Relaxed structures: Fm-3m TiN(100) on Fd-3m MgAl2O4(100)

4 cells of TiN(100) on 1 of MgAl2O4(100), with [01-1] along [011]; the film is strained by −4.8% and −4.8% in the plane and +1.8% along its normal. The learned potential PET-MAD placed the film on the substrate, for up to three pairs of terminations. DFT then relaxed up to 6 Å on each side of the interface, with the rest of the substrate held and the rest of the film rigid, and the same atoms of each slab alone.

The strained slab of Fm-3m TiN(100) alone (24 N and 24 Ti atoms), relaxed in r2SCAN+rVV10:
48
Lattice="5.7005 0 0 0 5.7005 0 0 0 24" pbc="T T F"
N 1.362 2.697 6.523
N 4.212 2.697 6.523
N 1.362 5.547 6.523
N 4.212 5.547 6.523
Ti 2.787 1.272 6.733
Ti 5.637 1.272 6.733
Ti 2.787 4.122 6.733
Ti 5.637 4.122 6.733
N 2.787 1.272 8.749
N 5.637 1.272 8.749
N 2.787 4.122 8.749
N 5.637 4.122 8.749
Ti 1.362 2.697 8.784
Ti 4.212 2.697 8.783
Ti 1.362 5.547 8.783
Ti 4.212 5.547 8.784
Ti 2.787 1.272 10.876
Ti 5.637 1.272 10.876
N 1.362 2.697 10.935
N 4.212 2.697 10.935
Ti 2.787 4.122 10.876
Ti 5.637 4.122 10.876
N 1.362 5.547 10.935
N 4.212 5.547 10.935
N 2.787 1.271 13.064
N 5.638 1.271 13.064
Ti 1.362 2.697 13.091
Ti 4.212 2.697 13.091
N 2.787 4.121 13.064
N 5.638 4.121 13.064
Ti 1.362 5.548 13.091
Ti 4.212 5.548 13.091
Ti 2.784 1.271 15.207
Ti 5.634 1.271 15.207
N 1.361 2.696 15.224
N 4.211 2.696 15.224
Ti 2.784 4.121 15.207
Ti 5.634 4.121 15.207
N 1.361 5.546 15.224
N 4.211 5.546 15.224
Ti 1.361 2.696 17.251
Ti 4.211 2.696 17.251
Ti 1.361 5.546 17.251
Ti 4.211 5.546 17.251
N 2.786 1.272 17.49
N 5.637 1.272 17.49
N 2.786 4.122 17.49
N 5.637 4.122 17.49
